Relaxed structures: amorphous SiO2/HfO2 with an oxide layer of 75% Bi and 25% B

Each slab has the added oxide between SiO2 below and HfO2 above. Learned potentials melted, quenched and relaxed it. DFT then relaxed only its middle, for up to 12 steps.

A slab (B2Bi6Hf24O108Si24), relaxed in r2SCAN:
164
Lattice="10.5 0 0 0 10.5 0 0 0 29" pbc="T T F"
O 5.556 5.339 5.046
O 2.915 6.08 5.073
O 3.831 10.454 5.085
O 4.749 7.971 5.166
O 6.627 9.704 5.189
O 1.243 9.675 5.32
O 7.293 3.114 5.598
Si 4.431 6.442 5.551
O 9.223 9.119 5.588
Si 5.069 9.499 5.625
O 1.045 4.351 5.707
O 0.517 7.113 5.705
Si 2.395 0.167 5.883
O 1.891 1.73 5.938
O 9.864 2.401 6.009
Si 6.113 4.17 6.044
Si 1.555 5.878 5.962
Si 0.204 8.68 6.096
Si 7.862 9.688 6.266
Si 0.844 2.901 6.443
O 4.822 3.277 6.516
Si 8.362 2.306 6.575
O 8.015 0.734 6.754
O 4.457 6.346 7.165
O 5.171 9.845 7.224
O 6.718 4.893 7.383
O 2.683 10.059 7.37
O 1.917 5.953 7.543
O 7.599 8.615 7.481
O 0.293 8.938 7.703
O 8.348 3.036 8.046
Si 4.509 2.993 8.096
O 0.941 3.118 8.056
Si 3.371 5.82 8.228
Si 4.021 10.445 8.206
O 3.85 1.557 8.295
Si 7.117 3.914 8.627
O 3.652 4.265 8.646
O 5.887 2.932 8.962
Si 7.596 8.615 9.105
Si 0.14 8.76 9.305
O 3.259 6.707 9.529
Si 0.777 3.476 9.646
O 6.707 7.358 9.628
O 9.105 8.392 9.612
O 4.133 9.705 9.613
O 7.095 9.995 9.8
O 1.101 5.042 9.949
O 7.398 4.825 9.969
O 0.928 7.568 10.05
O 9.765 3.139 10.087
O 0.68 10.088 10.054
Si 1.896 6.364 10.363
O 1.766 2.716 10.684
Si 6.687 6.147 10.692
O 5.182 5.73 11.116
Si 4.195 9.653 11.237
Si 7.035 10.42 11.39
Si 1.154 10.124 11.628
O 5.434 0.09 11.719
O 7.905 1.222 11.761
Bi 8.725 3.224 11.832
O 2.569 6.255 11.846
O 4.454 8.148 11.792
O 2.773 10.169 11.762
O 7.478 6.521 12.061
Si 4.177 6.58 12.109
O 0.636 1.026 12.259
Si 1.321 2.51 12.265
O 7.594 9.161 12.253
O 0.478 8.977 12.481
O 0.113 3.5 12.739
Si 7.561 7.791 13.15
O 2.622 2.626 13.201
O 4.481 6.085 13.603
Bi 0.564 7.085 13.849
O 8.977 7.646 13.909
O 6.371 7.924 14.221
Bi 9.575 10.178 14.291
Bi 3.859 3.645 14.47
O 0.282 1.249 14.988
O 3.109 8.347 14.963
O 2.564 5.054 15.112
O 0.853 8.94 15.131
Bi 4.806 7.216 15.478
B 2.159 9.148 15.541
O 0.181 6.277 15.764
O 8.525 10.1 16.118
O 3.104 2.627 16.267
Hf 1.325 1.527 16.537
O 2.463 10.133 16.485
Hf 1.446 5.212 16.754
O 0.354 3.304 16.853
Bi 8.645 2.965 17.025
O 2.885 6.51 17.72
O 4.779 8.65 17.827
O 10.424 0.708 17.854
O 5.253 4.306 17.879
O 7.44 8.07 17.922
Hf 8.65 9.876 18.022
O 4.976 1.214 18.14
O 7.917 4.658 18.108
O 10.413 5.466 18.133
O 7.89 1.39 18.229
Hf 3.85 2.997 18.232
O 9.974 8.216 18.172
Hf 3.634 10.164 18.364
Hf 8.656 6.544 18.495
O 2.355 1.478 18.58
O 2.255 4.176 18.662
B 3.143 6.532 19.067
Hf 5.966 8.237 19.43
O 1.977 9.649 19.469
Hf 6.241 4.555 19.615
O 7.181 9.908 19.612
Hf 0.705 1.02 19.669
Hf 6.326 1.257 19.698
Hf 0.729 4.745 19.749
Hf 0.667 8.201 19.743
O 7.056 6.448 19.819
O 4.36 6.588 19.765
O 1.983 6.571 19.89
O 10.389 2.898 20.007
O 4.62 3.001 20.13
O 7.226 2.975 20.136
O 4.651 9.943 20.127
O 9.935 9.948 20.148
O 9.822 6.498 20.224
O 0.527 1.208 21.79
O 5.777 1.208 21.788
O 0.529 4.708 21.792
O 5.778 4.709 21.79
O 0.531 8.202 21.795
O 5.779 8.205 21.791
O 3.251 1.216 21.984
O 8.5 1.206 21.982
O 3.249 4.718 21.986
O 8.501 4.711 21.986
O 3.251 8.213 21.985
O 8.502 8.207 21.985
Hf 4.366 2.966 22.272
Hf 9.616 2.959 22.273
Hf 4.368 6.465 22.274
Hf 9.62 6.459 22.277
Hf 4.366 9.963 22.272
Hf 9.617 9.958 22.273
Hf 1.78 1.214 23.374
Hf 7.028 1.207 23.373
Hf 1.78 4.714 23.378
Hf 7.031 4.708 23.375
Hf 1.783 8.212 23.379
Hf 7.032 8.207 23.375
O 0.484 2.964 23.748
O 5.734 2.962 23.746
O 5.739 6.459 23.748
O 0.485 9.964 23.747
O 5.733 9.962 23.747
O 2.927 2.965 23.798
O 8.176 2.956 23.796
O 0.489 6.458 23.753
O 2.932 6.466 23.805
O 8.181 6.459 23.803
O 2.926 9.965 23.797
O 8.176 9.957 23.797

A slab (B2Bi6Hf24O108Si24), relaxed in r2SCAN:
164
Lattice="10.5 0 0 0 10.5 0 0 0 29" pbc="T T F"
O 7.792 6.409 5.093
O 9.318 0.576 5.207
O 6.5 4.325 5.246
O 5.131 6.697 5.201
O 0.735 9.336 5.231
O 4.4 3.028 5.284
O 9.634 3.344 5.377
O 7.236 1.981 5.532
O 1.735 3.892 5.468
O 2.828 7.731 5.49
O 10.344 5.91 5.584
Si 6.416 5.857 5.668
Si 5.953 2.95 5.848
O 9.013 8.357 5.847
Si 8.843 1.992 5.867
Si 9.833 9.723 5.943
Si 0.259 4.372 5.988
Si 9.035 6.769 6.049
Si 2.049 9.017 6.088
Si 3.193 3.701 6.197
O 2.794 10.474 6.196
Si 3.943 6.858 6.304
O 3.531 5.275 6.678
O 3.059 2.506 7.319
O 6.294 5.914 7.297
O 9.304 1.963 7.436
O 5.747 2.725 7.437
Si 2.815 0.906 7.548
O 4.352 7.884 7.54
O 9.842 10.011 7.543
O 0.318 4.396 7.615
O 8.743 6.346 7.621
O 1.593 8.544 7.571
O 1.346 0.961 8.239
Si 10.226 0.905 8.27
O 3.918 0.04 8.434
Si 7.461 5.685 8.399
O 7.516 4.09 8.716
Si 4.298 8.96 8.786
Si 6.196 3.115 8.974
Si 0.636 5.008 9.037
O 1.642 6.282 8.977
Si 1.657 7.907 9.045
O 5.738 8.891 9.549
O 4.938 4.001 9.62
O 7.085 6.563 9.702
O 3.055 8.417 9.721
O 9.8 0.979 9.796
O 1.256 3.71 9.769
O 0.362 8.429 9.832
O 9.862 5.462 9.95
O 6.579 1.977 10.053
Si 6.826 8.004 10.396
O 8.282 8.735 10.569
Si 9.829 8.561 11.063
Si 4.481 4.218 11.164
Si 1.408 3.462 11.345
Si 10.062 0.995 11.377
O 2.981 3.706 11.608
Si 9.853 5.604 11.574
O 0.886 1.946 11.72
O 4.565 5.767 11.66
O 10.313 9.928 11.844
O 10.009 7.19 11.947
O 6.225 7.769 11.878
O 8.769 1.557 12.081
Hf 6.823 1.888 12.104
O 5.46 3.37 12.099
O 0.562 4.637 12.123
O 8.453 5.066 12.103
Si 5.498 6.59 12.725
O 3.891 1.312 12.75
B 7.508 4.678 13.015
Bi 2.55 0.002 13.446
O 6.568 5.576 13.395
O 6.423 0.5 13.482
O 7.529 3.388 13.478
O 4.682 7.196 13.964
Bi 3.872 3.021 14.194
O 2.05 1.657 14.649
O 4.196 9.876 14.793
Si 5.569 0.337 14.856
O 5.162 1.834 15.382
O 2.186 8.015 15.409
O 9.942 3.898 15.589
O 10.297 7.674 15.65
Bi 8.066 2.821 15.666
Hf 4.091 7.867 15.723
O 2.599 3.852 15.882
B 1.089 7.334 15.866
O 6.396 10.076 16.025
O 9.89 1.293 16.193
Hf 0.996 2.553 16.191
O 6.957 4.673 16.151
O 1.254 6.16 16.62
Bi 9.54 5.882 16.704
O 4.172 6.264 16.892
O 1.794 1.259 17.623
Hf 2.75 4.915 17.582
O 4.35 8.861 17.636
Bi 9.735 10.204 17.609
O 7.814 8.482 17.821
O 8.105 3.377 17.989
O 1.064 3.718 17.956
Hf 6.41 4.49 18.009
Hf 6.3 9.864 18.025
O 4.485 3.799 18.102
O 1.259 9.055 18.106
O 7.66 0.698 18.494
O 4.807 0.766 18.533
Hf 2.896 10.293 18.485
O 9.861 6.577 18.845
O 6.846 6.074 19.062
O 2.399 6.303 19.138
O 10.06 1.111 19.249
Bi 4.42 7.299 19.438
Hf 1.109 2.419 19.537
Hf 8.118 7.58 19.539
Hf 0.955 7.679 19.533
Hf 8.339 2.264 19.608
Hf 4.395 2.407 19.639
O 6.328 3.215 19.943
O 2.72 1.082 19.988
O 2.891 8.814 20.044
O 6.327 8.81 19.956
O 9.881 3.48 20.143
O 2.803 3.623 20.071
O 9.756 8.796 20.1
O 1.067 2.374 21.716
O 4.564 2.375 21.715
O 8.065 2.375 21.717
O 1.067 7.625 21.707
O 4.567 7.626 21.707
O 8.068 7.626 21.709
O 1.067 4.901 21.905
O 4.564 4.901 21.903
O 8.065 4.902 21.905
O 1.066 10.152 21.905
O 4.572 10.154 21.904
O 8.07 10.155 21.902
Hf 2.815 3.783 22.198
Hf 6.314 3.786 22.195
Hf 9.815 3.786 22.197
Hf 2.819 9.038 22.188
Hf 6.32 9.038 22.189
Hf 9.817 9.037 22.191
Hf 1.067 1.121 23.299
Hf 4.569 1.121 23.298
Hf 8.069 1.121 23.299
Hf 1.068 6.373 23.293
Hf 4.566 6.374 23.291
Hf 8.067 6.374 23.293
O 2.814 2.414 23.674
O 6.312 2.418 23.671
O 9.819 2.416 23.671
O 2.817 5.224 23.722
O 6.314 5.228 23.717
O 9.816 5.226 23.72
O 2.815 7.666 23.66
O 6.317 7.669 23.663
O 9.819 7.667 23.665
O 2.819 10.472 23.718
O 6.322 10.474 23.72
O 9.815 10.473 23.723

A slab (B2Bi6Hf24O108Si24), relaxed in r2SCAN:
164
Lattice="10.5 0 0 0 10.5 0 0 0 29" pbc="T T F"
O 3.676 7.601 5.016
O 3.082 10.198 5.149
O 5.307 5.463 5.231
O 2.122 2.226 5.312
O 2.661 4.949 5.306
O 0.123 4.007 5.507
O 5.762 9.239 5.522
Si 3.829 6.07 5.613
O 0.396 0.261 5.74
Si 4.127 9.036 5.695
O 7.866 4.524 5.764
O 7.292 7.121 5.756
O 8.358 9.813 5.819
Si 1.979 0.696 5.888
O 8.884 2.026 5.865
Si 1.704 3.715 5.869
Si 6.698 5.622 6.112
Si 9.169 3.607 6.19
Si 7.172 8.71 6.188
Si 9.377 0.523 6.318
O 3.804 6.419 7.195
O 4.008 9.13 7.311
O 2.336 0.606 7.483
O 1.901 3.538 7.471
O 6.119 5.39 7.663
O 9.402 3.874 7.775
O 7.287 8.563 7.822
O 9.405 0.626 7.945
O 8.967 6.445 8.058
Si 3.455 10.267 8.307
Si 4.685 5.792 8.387
Si 9.754 5.168 8.68
O 0.86 5.498 8.732
Si 8.414 7.812 8.733
O 4.608 0.813 8.829
Si 2.037 4.358 8.841
O 3.616 4.72 8.992
O 9.577 8.857 9.152
O 2.671 9.397 9.424
Si 9.545 10.47 9.396
O 4.976 6.722 9.668
O 0.433 0.497 10.035
O 7.677 7.341 10.084
O 1.664 3.532 10.181
O 9.377 5.029 10.201
O 8.404 0.403 10.481
Si 4.712 1.081 10.512
O 3.973 2.494 10.711
Si 2.867 9.262 11.013
Si 4.604 6.827 11.241
O 8.668 2.855 11.326
O 3.97 10.374 11.324
O 6.029 1.129 11.44
Si 2.564 2.887 11.373
O 3.34 7.801 11.435
Si 0.803 0.462 11.616
Si 8.871 4.416 11.597
Si 7.421 6.913 11.606
Si 8.617 1.324 11.84
O 7.506 5.296 11.85
O 4.15 5.452 11.945
O 1.499 9.505 11.858
O 1.884 1.57 11.953
O 5.915 7.394 11.99
O 10 0.747 12.479
O 8.543 7.68 12.484
O 2.599 3.868 12.642
O 9.98 4.741 12.718
B 3.04 5.15 12.705
Bi 0.446 6.629 12.653
Si 6.076 1.221 13.138
O 7.723 1.387 13.178
O 2.352 6.037 13.47
O 5.264 2.472 13.668
O 5.956 10.427 14.117
Si 8.557 7.749 14.178
O 9.994 6.968 14.464
O 8.75 9.298 14.513
O 7.261 6.928 14.653
Bi 5.21 8.016 15.102
Bi 5.47 4.099 15.201
Bi 7.622 0.08 15.645
O 4.428 6.13 15.706
Bi 8.953 4.902 16.077
Bi 2.36 5.373 16.176
O 7.287 3.464 16.327
O 3.673 3.626 16.293
O 3.348 8.78 16.427
O 6.728 8.851 16.415
O 0.255 3.934 16.46
O 0.855 8.952 16.472
B 2.112 9.269 16.82
O 5.482 2.034 18.146
O 8.944 7.292 18.053
O 8.859 9.841 18.095
O 2.228 9.973 18.064
O 9.002 2.12 18.188
O 1.97 2.173 18.234
O 5.498 4.536 18.24
O 2.168 4.717 18.207
O 8.851 4.65 18.187
O 5.453 7.283 18.19
O 1.967 7.368 18.261
Hf 0.085 8.475 18.366
O 5.442 9.782 18.386
Hf 0.238 3.204 18.478
Hf 3.789 3.221 18.499
Hf 7.172 3.207 18.508
Hf 7.163 8.501 18.5
Hf 3.817 8.475 18.597
Hf 8.976 0.645 19.69
Hf 1.985 0.687 19.722
Hf 5.476 5.868 19.735
Hf 5.475 0.675 19.764
Hf 8.944 5.948 19.761
Hf 1.967 5.984 19.793
O 0.161 7.03 19.936
O 0.224 1.735 19.985
O 7.234 1.748 19.959
O 3.734 1.763 19.973
O 3.745 7.004 20.043
O 7.228 7.021 19.958
O 0.248 9.716 20.02
O 0.239 4.484 20.096
O 3.744 4.458 20.183
O 7.243 4.468 20.182
O 3.638 9.728 20.218
O 7.28 9.717 20.18
O 1.977 0.359 21.849
O 5.477 0.362 21.844
O 8.968 0.361 21.846
O 1.979 5.611 21.854
O 5.481 5.614 21.855
O 8.97 5.612 21.857
O 1.982 3.082 22.042
O 5.478 3.085 22.048
O 8.977 3.086 22.045
O 1.98 8.332 22.045
O 5.483 8.332 22.048
O 8.979 8.332 22.045
Hf 0.23 4.199 22.334
Hf 3.73 4.199 22.336
Hf 7.228 4.202 22.339
Hf 0.229 9.447 22.331
Hf 3.732 9.446 22.329
Hf 7.23 9.448 22.329
Hf 1.979 1.609 23.432
Hf 5.478 1.608 23.432
Hf 8.976 1.611 23.431
Hf 1.981 6.862 23.437
Hf 5.482 6.861 23.442
Hf 8.979 6.862 23.441
O 0.222 0.314 23.802
O 3.731 0.312 23.802
O 7.224 0.315 23.803
O 0.231 5.565 23.809
O 3.73 5.564 23.811
O 7.227 5.565 23.819
O 0.23 2.755 23.855
O 3.727 2.754 23.861
O 7.228 2.757 23.861
O 0.23 8.008 23.86
O 3.73 8.007 23.859
O 7.232 8.01 23.864

A slab (B2Bi6Hf24O108Si24), relaxed in r2SCAN:
164
Lattice="10.5 0 0 0 10.5 0 0 0 30" pbc="T T F"
O 2.317 4.683 5.451
O 4.77 3.497 5.644
O 10.159 4.002 5.613
O 4.715 6.122 5.722
O 7.372 3.883 6.003
Si 3.841 4.795 6.043
O 1.594 2.268 6.225
Si 1.159 3.825 6.24
O 6.919 7.622 6.255
O 6.469 1.469 6.477
Si 6.066 3.047 6.527
O 2.811 0.039 6.597
Si 8.874 3.632 6.565
O 8.157 9.908 6.598
Si 5.41 7.195 6.732
O 4.389 8.449 6.8
O 8.982 2.022 6.858
O 9.612 7.793 7.012
Si 8.081 8.376 7.139
Si 7.846 0.887 7.154
Si 2.26 1.358 7.374
Si 3.17 9.232 7.491
O 3.602 4.779 7.642
O 1.856 8.238 7.657
O 1.033 4.197 7.826
O 8.996 4.578 7.888
O 5.712 3.369 8.099
Si 0.318 7.854 8.133
O 3.384 2.216 8.186
O 5.585 6.609 8.247
O 1.217 0.791 8.476
Si 4.162 3.597 8.585
O 7.768 0.681 8.74
Si 10.361 4.846 8.74
O 7.567 8.204 8.698
O 0.245 6.421 8.906
O 3.718 9.927 8.867
O 10.392 9.069 9.109
Si 6.353 7.458 9.421
Si 0.524 0.001 9.715
O 5.592 0.93 9.939
O 3.959 3.753 10.136
O 10.215 3.988 10.106
O 5.508 8.636 10.139
Si 4.732 10.066 10.094
Si 7.2 1.133 10.208
O 7.9 2.63 10.335
O 10.099 1.197 10.387
O 6.912 6.422 10.519
Si 9.462 2.648 10.784
O 1.44 9.989 10.946
O 3.954 10.276 11.495
O 7.442 0.438 11.648
Si 4.105 4.214 11.658
O 3.289 5.626 11.716
O 5.684 4.519 11.926
Si 6.477 5.926 12
Si 2.556 9.677 12.082
O 2.828 8.073 12.164
O 9.611 3.105 12.347
Bi 9.777 5.245 12.54
O 5.389 7.033 12.566
O 3.547 3.18 12.733
Si 3.727 6.852 12.679
O 7.767 5.758 12.948
Bi 5.952 0.837 13.331
O 2.221 10.244 13.519
O 3.554 6.445 14.219
O 7.019 2.22 14.42
O 10.428 4.904 14.439
Bi 9.719 1.665 14.742
O 1.318 2.108 14.738
O 6.566 9.814 14.652
Bi 3.078 3.671 14.766
O 4.049 1.837 15.218
O 5.152 4.359 15.341
Bi 5.394 6.583 15.356
Bi 2.424 0.454 15.518
O 8.862 3.339 15.9
Si 9.857 4.682 15.94
Hf 6.499 3.029 16.183
Si 7.039 9.914 16.214
O 8.686 9.998 16.239
O 8.973 5.982 16.401
O 0.124 0.681 16.494
O 4.052 7.646 16.546
O 6.564 0.908 16.802
O 0.564 4.464 16.942
O 1.246 7.919 16.902
O 6.571 8.536 16.927
O 6.924 4.987 16.991
B 9.775 10.261 17.05
B 7.968 5.835 17.289
Si 2.744 7.768 17.403
O 5.382 2.989 17.984
O 10.019 9.72 18.286
O 2.724 9.116 18.425
O 7.865 6.396 18.532
O 2.608 6.496 18.546
O 2.307 3.208 18.608
O 7.689 2.916 18.704
Hf 1.158 4.811 18.835
O 5.053 10.003 18.765
Hf 6.245 1.2 18.931
O 5.317 6.428 18.854
O 10.491 6.555 18.947
O 7.513 10.019 18.878
Hf 0.811 8.321 19.035
Hf 6.198 8.334 18.999
Hf 6.246 4.606 19.053
O 10.037 4.436 20.018
O 9.96 1.254 20.163
O 4.709 1.419 20.208
Hf 3.301 2.845 20.241
Hf 3.56 9.964 20.198
Hf 8.868 2.849 20.31
O 4.689 4.478 20.309
Hf 3.773 6.401 20.29
Hf 8.956 6.487 20.291
Hf 8.895 10.11 20.267
O 4.695 8.229 20.497
O 9.919 8.363 20.538
O 7.431 8.005 20.628
O 2.27 1.089 20.709
O 7.402 1.231 20.737
O 2.203 4.845 20.69
O 7.495 4.772 20.683
O 2.126 8.25 20.689
O 8.59 2.949 22.363
O 3.339 2.952 22.36
O 8.587 6.449 22.362
O 3.335 6.46 22.358
O 8.592 9.944 22.364
O 3.341 9.951 22.356
O 0.814 2.953 22.552
O 6.066 2.951 22.557
O 0.81 6.453 22.551
O 6.061 6.451 22.554
O 0.815 9.952 22.551
O 6.066 9.95 22.556
Hf 1.931 1.202 22.841
Hf 7.181 1.2 22.849
Hf 1.928 4.704 22.842
Hf 7.178 4.703 22.848
Hf 1.931 8.202 22.84
Hf 7.18 8.2 22.847
Hf 4.594 2.95 23.944
Hf 9.846 2.949 23.945
Hf 4.591 6.452 23.942
Hf 9.844 6.451 23.944
Hf 4.594 9.949 23.941
Hf 9.849 9.948 23.943
O 3.303 1.203 24.313
O 8.555 1.202 24.319
O 3.299 4.706 24.313
O 8.553 4.703 24.318
O 3.302 8.207 24.314
O 8.553 8.2 24.32
O 0.495 1.199 24.364
O 5.743 1.2 24.37
O 0.493 4.701 24.367
O 5.74 4.701 24.37
O 0.495 8.201 24.367
O 5.742 8.199 24.369

A slab (B2Bi6Hf24O108Si24), relaxed in r2SCAN:
164
Lattice="10.5 0 0 0 10.5 0 0 0 30" pbc="T T F"
O 1.498 8.148 5.468
O 4.139 8.991 5.597
O 9.318 9.075 5.569
O 6.758 9.815 5.837
O 3.448 6.298 5.887
Si 2.994 7.885 6.071
Si 0.307 8.926 6.259
O 0.81 10.486 6.362
Si 5.265 9.789 6.523
Si 8.231 9.89 6.496
O 5.073 0.924 6.698
O 8.931 0.849 6.887
O 4.364 3.748 6.928
O 0.397 2.699 7.14
Si 3.603 5.219 7.148
Si 0.012 1.104 7.25
Si 4.455 2.186 7.535
O 2.082 4.79 7.579
O 2.952 1.601 7.733
O 2.825 8.132 7.678
O 10.45 8.149 7.677
O 5.263 8.869 7.901
O 8.076 9.159 7.929
Si 1.056 3.74 8.248
O 4.382 6.175 8.256
O 8.307 6.559 8.348
Si 4.171 7.804 8.537
Si 9.045 8.014 8.506
O 0.596 0.721 8.748
O 5.297 2.321 8.934
O 6.665 4.502 9.049
Si 2.056 1.378 9.066
O 10.365 4.466 9.055
O 1.796 2.921 9.473
Si 7.457 5.859 9.595
Si 6.25 3.154 9.913
O 9.307 8.35 10.045
O 2.907 0.477 10.091
O 3.954 8.372 10.094
O 6.459 6.926 10.28
O 1.403 8.908 10.265
O 7.433 2.152 10.454
Si 10.196 5.139 10.514
O 0.548 6.514 10.555
O 8.6 5.364 10.697
Si 2.821 9.475 10.707
Si 0.176 8.047 10.833
O 6.371 10.254 11.067
O 5.327 3.547 11.189
Si 7.464 0.863 11.495
O 8.927 0.157 11.671
O 0.368 4.323 11.736
Bi 5.761 8.352 11.816
O 2.81 3.357 12.213
O 3.125 9.585 12.264
O 10.386 8.435 12.351
Si 4.425 3.39 12.506
Si 1.586 4.273 12.824
Si 9.607 9.778 12.881
O 7.179 1.483 12.991
O 4.678 1.988 13.293
O 2.316 5.669 13.278
O 4.752 4.656 13.437
Bi 2.276 0.703 13.505
O 0.236 0.192 13.55
O 4.473 7.277 13.667
O 8.409 9.183 13.816
Si 5.953 1.196 14.026
Si 3.805 5.864 14.002
O 5.527 10.121 13.993
O 0.896 3.569 14.095
Bi 9.341 3.584 14.598
O 8.764 6.888 14.658
B 8.153 8.093 14.654
O 2.836 10.031 15.156
O 6.229 1.775 15.473
O 3.595 5.571 15.607
O 7.158 8.208 15.61
Bi 5.033 8.84 15.599
O 9.599 1.981 15.829
B 1.895 9.7 16.114
O 9.516 4.925 16.226
O 6.108 5.767 16.231
Bi 0.685 6.621 16.309
O 0.767 10.445 16.286
O 1.685 2.392 16.495
Si 0.377 1.478 16.686
Hf 7.957 6.342 16.66
Si 4.721 5.167 16.779
O 2.124 8.546 16.808
O 4.844 3.582 17.064
O 9.559 7.688 17.068
O 5.728 10.143 17.201
Hf 5.75 1.745 17.473
O 3.816 1.326 18.088
O 4.163 5.867 18.143
O 10.423 1.579 18.251
O 7.578 2.119 18.334
Bi 2.57 3.145 18.282
O 7.94 4.95 18.353
O 1.123 6.692 18.355
O 7.396 7.413 18.401
O 0.464 4.195 18.713
O 0.479 9.537 18.808
O 7.688 9.918 18.797
Hf 9.166 3.322 18.889
Hf 9.206 8.584 18.933
Hf 5.954 8.826 18.929
O 3.974 9.26 18.898
Hf 2.164 8.452 18.982
O 5.633 1.663 19.768
Hf 3.901 0.581 20.024
O 2.165 1.78 19.984
Hf 0.434 0.654 20.14
Hf 0.656 5.663 20.097
Hf 7.457 5.924 20.08
O 9.383 7.032 20.119
Hf 7.496 0.885 20.171
Hf 4.126 5.846 20.203
O 5.682 7.19 20.169
O 9.247 1.944 20.414
O 2.442 7.092 20.373
O 2.395 4.597 20.585
O 9.193 4.571 20.587
O 5.824 4.679 20.572
O 2.187 9.845 20.609
O 5.853 9.872 20.625
O 9.293 9.863 20.658
O 0.543 0.527 22.263
O 4.028 0.52 22.257
O 7.548 0.522 22.262
O 0.544 5.776 22.258
O 4.044 5.772 22.261
O 7.526 5.775 22.262
O 4.037 3.243 22.444
O 0.543 8.499 22.45
O 7.532 3.249 22.45
O 0.538 3.253 22.46
O 4.041 8.495 22.452
O 7.544 8.499 22.46
Hf 2.291 4.367 22.741
Hf 5.783 4.369 22.745
Hf 9.285 4.364 22.743
Hf 2.292 9.617 22.743
Hf 5.791 9.61 22.741
Hf 9.294 9.618 22.749
Hf 0.539 1.781 23.846
Hf 4.035 1.78 23.838
Hf 7.535 1.783 23.841
Hf 0.543 7.033 23.84
Hf 4.04 7.029 23.845
Hf 7.539 7.028 23.847
O 2.287 0.489 24.218
O 5.785 0.488 24.205
O 9.293 0.49 24.22
O 2.292 5.739 24.212
O 5.785 5.737 24.223
O 9.288 5.739 24.209
O 2.292 2.931 24.269
O 5.782 2.929 24.269
O 9.281 2.93 24.268
O 2.29 8.181 24.271
O 5.789 8.179 24.272
O 9.295 8.179 24.272

A slab (B2Bi6Hf24O108Si24), relaxed in r2SCAN:
164
Lattice="10.5 0 0 0 10.5 0 0 0 30" pbc="T T F"
O 9.98 6.447 5.479
O 8.835 9.25 5.5
O 1.002 4.284 5.825
O 8.344 1.584 5.906
Si 9.176 7.733 6.117
O 3.7 4.014 6.242
O 8.813 4.104 6.221
O 4.013 0.08 6.281
O 2.123 1.965 6.346
Si 10.143 5.045 6.319
O 7.734 7.048 6.31
O 5.351 8.254 6.273
Si 8.335 0.041 6.429
O 6.27 3.27 6.491
Si 7.845 2.907 6.742
Si 2.203 3.553 6.651
O 1.362 9.98 6.705
O 6.756 10.362 6.768
Si 2.582 0.539 6.933
O 5.545 5.747 6.861
Si 5.262 9.753 6.897
Si 6.294 7.138 6.99
Si 5.084 4.227 7.059
O 10.095 8.07 7.414
O 9.394 0.018 7.684
Si 0.196 9.522 7.77
O 10.331 5.324 7.922
O 1.98 3.914 8.239
O 7.871 2.614 8.357
O 2.798 0.661 8.532
O 6.611 7.559 8.538
O 4.989 9.603 8.484
O 4.756 4.007 8.628
Si 0.583 4.335 8.968
O 10.26 2.956 9.141
O 0.914 9.46 9.218
Si 5.236 8.303 9.412
Si 8.616 3.354 9.546
O 7.488 4.612 9.545
O 3.567 7.829 9.466
Si 5.911 4.149 9.899
Si 2.18 8.618 10.006
Si 3.088 0.771 10.115
O 4.652 1.011 10.136
O 7.41 0.596 10.281
O 0.926 5.088 10.324
O 6.105 2.816 10.799
O 1.212 7.632 10.821
Si 6.039 1.207 10.892
O 5.704 8.572 10.929
O 2.767 9.853 10.861
O 2.223 1.851 10.952
O 5.408 5.206 11.014
O 8.713 3.005 11.088
Bi 9.071 0.005 11.416
Si 0.701 6.235 11.421
O 9.624 6.203 11.806
O 5.854 0.38 12.303
Si 6.254 9.258 12.34
Si 1.954 2.538 12.409
O 0.456 3.171 12.411
O 7.886 9.144 12.386
O 2.998 3.797 12.456
Si 9.369 2.923 12.558
Si 5.699 5.238 12.637
O 1.62 6.03 12.719
O 7.094 6.111 12.845
O 8.99 1.429 13.021
Si 8.687 5.804 13.091
O 4.326 5.987 13.148
Si 2.913 5.204 13.244
O 8.839 4.197 13.426
O 5.868 3.909 13.533
O 2.051 1.628 13.72
O 5.683 8.643 13.699
O 9.137 6.708 14.33
O 2.491 5.004 14.783
Bi 4.043 0.779 14.894
Bi 6.971 7.848 15.303
Bi 6.253 3.729 15.674
O 3.832 9.347 15.732
Bi 0.213 7.073 15.764
Bi 0.913 2.454 15.855
O 4.198 3.911 16.012
B 3.156 4.769 15.97
O 9.88 1.147 16.105
O 5.665 1.422 16.24
O 6.244 5.997 16.335
O 9.444 8.654 16.347
O 2.54 1.203 16.361
O 9.658 5.726 16.867
O 5.727 8.54 16.941
B 4.546 9.254 16.869
O 2.526 5.321 17.029
Hf 9.584 10.266 17.442
O 4.227 10.064 17.984
O 1.012 2.331 18.13
O 7.373 2.623 18.125
O 1.007 9.939 18.06
O 7.638 10.357 18.076
Hf 6.056 1.141 18.254
Hf 5.942 6.584 18.323
O 4.06 7.541 18.436
O 7.749 7.682 18.374
Hf 2.494 0.865 18.463
O 4.178 2.104 18.487
O 0.777 7.173 18.504
Hf 9.235 6.294 18.723
Hf 2.611 6.189 18.81
O 4.621 5.125 19.002
O 7.377 5.289 19.102
O 9.744 4.574 19.578
O 9.545 9.863 19.61
Hf 7.854 3.463 19.834
Hf 0.782 8.784 19.842
Hf 7.666 9.07 19.84
Hf 0.66 3.22 19.907
Hf 4.092 3.45 19.922
O 2.238 4.579 19.898
Hf 4.274 8.941 19.928
O 5.918 10.207 19.944
O 2.538 9.998 20.031
O 5.987 2.561 20.333
O 5.958 7.61 20.289
O 2.426 2.102 20.352
O 9.429 2.209 20.392
O 2.501 7.494 20.441
O 9.491 7.487 20.403
O 0.711 3.447 22.016
O 4.21 3.445 22.019
O 7.714 3.45 22.021
O 0.716 8.696 22.028
O 4.225 8.699 22.027
O 7.72 8.701 22.031
O 0.716 0.922 22.21
O 4.216 0.923 22.216
O 7.716 0.926 22.223
O 0.716 6.175 22.214
O 4.216 6.176 22.214
O 7.716 6.177 22.221
Hf 2.465 2.041 22.501
Hf 5.965 2.041 22.507
Hf 9.467 2.042 22.504
Hf 2.467 7.292 22.509
Hf 5.967 7.293 22.513
Hf 9.467 7.295 22.514
Hf 0.714 4.705 23.599
Hf 4.212 4.706 23.6
Hf 7.714 4.706 23.605
Hf 0.718 9.959 23.606
Hf 4.217 9.957 23.608
Hf 7.718 9.959 23.612
O 2.464 0.609 24.032
O 5.964 0.609 24.037
O 9.471 0.61 24.034
O 2.463 3.416 23.969
O 5.963 3.416 23.974
O 9.465 3.417 23.973
O 2.465 5.855 24.03
O 5.962 5.855 24.036
O 9.467 5.856 24.034
O 2.469 8.667 23.978
O 5.968 8.669 23.983
O 9.468 8.668 23.986
